Relaxed structures: Au(001) on HfO2(−111) (baddeleyite structure)

The metal film is strained to fit the substrate, and the learned potential PET-MAD placed it. DFT then relaxed the substrate's upper half and the film's two nearest planes, with the rest of the film rigid.

The substrate's slab alone (24 Hf and 48 O atoms), relaxed in r2SCAN+rVV10:
72
Lattice="6.7021 0 0 -0.258 13.0265 0 0 0 27.8841" pbc="T T F"
O 1.703 1.589 5.5
O 4.925 8.103 5.5
O 4.651 2.442 5.941
O 1.171 8.955 5.941
O 3.186 5.781 6.031
O 6.408 12.294 6.031
Hf 6.648 1.502 6.378
O 0.093 3.618 6.38
Hf 3.168 8.015 6.378
O 3.315 10.131 6.38
Hf 4.805 4.388 6.647
Hf 1.325 10.902 6.647
O 6.168 5.974 6.684
O 2.688 12.487 6.684
Hf 3.057 1.513 6.936
Hf 1.404 5.097 6.925
Hf 6.279 8.026 6.936
Hf 4.626 11.61 6.925
O 2.854 3.661 7.434
O 6.076 10.174 7.434
O 5.052 0.548 7.64
O 1.572 7.061 7.64
O 1.117 1.445 7.983
O 4.339 7.959 7.983
O 5.04 4.091 8.615
O 1.56 10.605 8.615
O 1.119 4.788 8.985
O 4.341 11.302 8.985
O 3.332 1.727 9.221
O -0.148 8.24 9.221
Hf 3.088 3.913 9.527
Hf 6.31 10.426 9.527
O 3.292 5.942 9.63
O -0.188 12.456 9.63
Hf 4.828 0.315 9.787
Hf 1.348 6.828 9.787
Hf 1.358 0.984 9.957
Hf 4.58 7.497 9.957
O 6.114 1.894 10.105
O 2.634 8.407 10.105
Hf 6.303 3.931 10.23
Hf 2.823 10.444 10.23
O 6.098 6.084 10.524
O 2.618 12.597 10.524
O 1.585 3.031 10.762
O 4.807 9.545 10.762
O 4.363 3.739 11.138
O 0.883 10.252 11.138
O 1.595 6.378 11.766
O 4.817 12.892 11.766
O 1.143 0.753 12.1
O 4.365 7.266 12.1
O 6.553 4.163 12.325
O 3.073 10.677 12.325
Hf 1.307 2.723 12.814
Hf 6.361 6.307 12.821
Hf 4.529 9.236 12.814
Hf 2.881 12.82 12.821
O 3.243 1.847 13.067
Hf 4.604 3.433 13.105
O 6.465 8.36 13.067
Hf 1.124 9.947 13.105
O 2.615 4.203 13.366
Hf 2.768 6.32 13.368
O 5.837 10.716 13.366
Hf 5.99 12.834 13.368
O 6.228 2.035 13.71
O 2.748 8.548 13.71
O 4.759 5.381 13.814
O 1.279 11.894 13.814
O 1.012 6.234 14.253
O 4.234 12.747 14.253

The strained film alone (40 Au atoms), relaxed in r2SCAN+rVV10:
40
Lattice="6.7021 0 0 -0.258 13.0265 0 0 0 27.8841" pbc="T T F"
Au 2.175 0.962 16.066
Au 4.83 2.265 16.066
Au 0.783 3.568 16.066
Au 3.438 4.87 16.066
Au 6.093 6.173 16.066
Au 2.046 7.476 16.066
Au 4.701 8.778 16.066
Au 0.654 10.081 16.066
Au 3.309 11.383 16.066
Au 5.964 12.686 16.066
Au 4.2 0.312 18.023
Au 0.153 1.615 18.023
Au 2.808 2.918 18.023
Au 5.463 4.22 18.023
Au 1.416 5.523 18.023
Au 4.071 6.826 18.023
Au 0.024 8.128 18.023
Au 2.679 9.431 18.023
Au 5.334 10.734 18.023
Au 1.287 12.036 18.023
Au 2.181 0.968 19.99
Au 4.836 2.27 19.99
Au 0.789 3.573 19.99
Au 3.444 4.876 19.99
Au 6.099 6.178 19.99
Au 2.052 7.481 19.99
Au 4.707 8.784 19.99
Au 0.66 10.086 19.99
Au 3.315 11.389 19.99
Au 5.97 12.691 19.99
Au 4.205 0.316 22.04
Au 0.158 1.619 22.04
Au 2.813 2.922 22.04
Au 5.468 4.224 22.04
Au 1.421 5.527 22.04
Au 4.076 6.83 22.04
Au 0.029 8.132 22.04
Au 2.684 9.435 22.04
Au 5.339 10.738 22.04
Au 1.292 12.04 22.04
